Relaxed structures: Im-3m Nb(110) on I4/mmm La2O2Te(103)

10 cells of Nb(110) on 2 of La2O2Te(103), with [1-1-5] along [010]; the film is strained by +1.2% and −4.8% in the plane and +2.9% along its normal. The learned potential PET-MAD placed the film on the substrate, for up to three pairs of terminations. DFT then relaxed up to 6 Å on each side of the interface, with the rest of the substrate held and the rest of the film rigid, and the same atoms of each slab alone.

The interface (La28Nb50O28Te14), relaxed in r2SCAN+rVV10:
120
Lattice="-8.226 0 0 -2.0565 -8.9872 0 0 0 44.8" pbc="T T F"
O -8.225 -4.941 6.988
O -4.112 -4.941 6.988
La -8.229 -7.216 7.658
La -4.116 -7.216 7.658
La -6.175 -4.082 7.688
La -2.062 -4.082 7.688
Te -8.233 -1.058 7.654
Te -4.12 -1.058 7.654
O -6.17 -6.317 8.403
O -2.057 -6.317 8.403
O -8.225 -7.657 9.916
O -4.112 -7.657 9.916
La -6.172 -0.989 10.523
La -2.059 -0.989 10.523
Te -8.226 -3.889 10.598
Te -4.113 -3.889 10.598
La -6.171 -6.815 10.754
La -2.058 -6.815 10.754
O -8.226 -0.086 11.38
O -4.113 -0.086 11.38
O -6.17 -1.481 12.859
O -2.057 -1.481 12.859
La -6.169 -3.762 13.533
La -2.057 -3.762 13.533
Te -8.226 -6.681 13.606
Te -4.113 -6.681 13.606
La -8.226 -0.612 13.679
La -4.113 -0.612 13.679
O -8.226 -2.893 14.354
O -4.113 -2.893 14.354
O -6.17 -4.305 15.849
O -2.057 -4.305 15.849
La -6.17 -6.586 16.524
La -2.057 -6.586 16.524
Te -6.17 -0.517 16.597
Te -2.057 -0.517 16.597
La -8.226 -3.435 16.67
La -4.113 -3.435 16.67
O -8.226 -5.716 17.345
O -4.113 -5.716 17.345
O -6.169 -7.128 18.84
O -2.057 -7.128 18.84
La -8.226 -0.422 19.515
La -4.113 -0.422 19.515
Te -6.17 -3.34 19.588
Te -2.057 -3.34 19.588
La -8.226 -6.259 19.661
La -4.113 -6.259 19.661
O -8.226 -8.54 20.336
O -4.113 -8.54 20.336
O -8.221 -0.939 21.84
O -4.114 -0.937 21.845
La -8.233 -3.238 22.512
La -4.094 -3.226 22.496
Te -6.16 -6.189 22.579
Te -2.028 -6.158 22.566
La -2.053 -0.072 22.646
La -6.171 -0.085 22.662
O -6.17 -2.357 23.313
O -2.049 -2.317 23.305
O -8.279 -3.838 24.799
O -4.033 -3.795 24.771
La -4.033 -6.066 25.354
La -8.245 -6.075 25.508
La -6.158 -3.017 25.632
Te -2.161 -8.855 25.651
La -2.042 -2.786 25.683
Te -4.246 -0.004 25.854
O -6.085 -5.451 26.118
O -2.144 -5.198 26.836
Nb -5.772 -5.816 28.192
Nb -4.622 -8.523 28.298
Nb -2.496 -6.897 28.315
Nb -3.557 -4.191 28.44
Nb -4.523 -1.537 28.425
Nb -7.665 -0.565 28.393
Nb -7.653 -7.77 28.486
Nb -8.825 -4.978 28.503
Nb -6.679 -3.164 28.738
Nb -1.515 -2.194 28.73
Nb -4.099 -6.426 30.738
Nb -6.14 -8.152 30.783
Nb -9.248 -7.278 30.793
Nb -7.178 -5.531 30.82
Nb -2.046 -4.617 30.787
Nb -3.078 -1.878 30.834
Nb -6.11 -0.956 30.819
Nb -0.989 -0.051 30.803
Nb -5.105 -3.727 30.854
Nb -8.193 -2.785 30.9
Nb -4.595 -8.636 33.213
Nb -7.68 -7.737 33.213
Nb -2.539 -6.838 33.213
Nb -5.623 -5.939 33.213
Nb -8.708 -5.041 33.213
Nb -3.567 -4.142 33.213
Nb -6.651 -3.243 33.213
Nb -1.51 -2.345 33.213
Nb -4.595 -1.446 33.213
Nb -7.68 -0.547 33.213
Nb -6.138 -8.184 35.608
Nb -9.222 -7.285 35.608
Nb -4.081 -6.386 35.608
Nb -7.166 -5.488 35.608
Nb -2.025 -4.589 35.608
Nb -5.109 -3.69 35.608
Nb -8.194 -2.792 35.608
Nb -3.053 -1.893 35.608
Nb -6.138 -0.994 35.608
Nb -0.996 -0.095 35.608
Nb -4.598 -8.634 37.888
Nb -7.682 -7.735 37.888
Nb -2.541 -6.837 37.888
Nb -5.626 -5.938 37.888
Nb -8.71 -5.039 37.888
Nb -3.569 -4.14 37.888
Nb -6.654 -3.242 37.888
Nb -1.513 -2.343 37.888
Nb -4.598 -1.444 37.888
Nb -7.682 -0.545 37.888

The strained slab of Im-3m Nb(110) alone (Nb50), relaxed in r2SCAN+rVV10:
50
Lattice="-8.226 0 0 -2.0565 -8.9872 0 0 0 22.4" pbc="T T F"
Nb -4.559 -8.579 6.508
Nb -7.644 -7.68 6.508
Nb -2.502 -6.781 6.508
Nb -5.587 -5.883 6.508
Nb -8.672 -4.984 6.508
Nb -3.53 -4.085 6.508
Nb -6.615 -3.187 6.508
Nb -1.474 -2.288 6.508
Nb -4.559 -1.389 6.508
Nb -7.644 -0.49 6.508
Nb -6.101 -8.131 8.808
Nb -9.185 -7.232 8.808
Nb -4.044 -6.333 8.808
Nb -7.129 -5.434 8.808
Nb -1.988 -4.536 8.808
Nb -5.073 -3.637 8.808
Nb -8.157 -2.738 8.808
Nb -3.016 -1.839 8.808
Nb -6.101 -0.941 8.808
Nb -0.959 -0.042 8.808
Nb -4.558 -8.579 11.197
Nb -7.642 -7.681 11.197
Nb -2.501 -6.782 11.197
Nb -5.586 -5.883 11.197
Nb -8.671 -4.985 11.197
Nb -3.529 -4.086 11.197
Nb -6.614 -3.187 11.197
Nb -1.473 -2.288 11.197
Nb -4.558 -1.39 11.197
Nb -7.642 -0.491 11.197
Nb -6.1 -8.128 13.592
Nb -9.185 -7.229 13.592
Nb -4.044 -6.33 13.592
Nb -7.128 -5.432 13.592
Nb -1.987 -4.533 13.592
Nb -5.072 -3.634 13.592
Nb -8.157 -2.735 13.592
Nb -3.015 -1.837 13.592
Nb -6.1 -0.938 13.592
Nb -0.959 -0.039 13.592
Nb -4.56 -8.578 15.872
Nb -7.645 -7.679 15.872
Nb -2.503 -6.78 15.872
Nb -5.588 -5.882 15.872
Nb -8.673 -4.983 15.872
Nb -3.532 -4.084 15.872
Nb -6.617 -3.186 15.872
Nb -1.475 -2.287 15.872
Nb -4.56 -1.388 15.872
Nb -7.645 -0.489 15.872
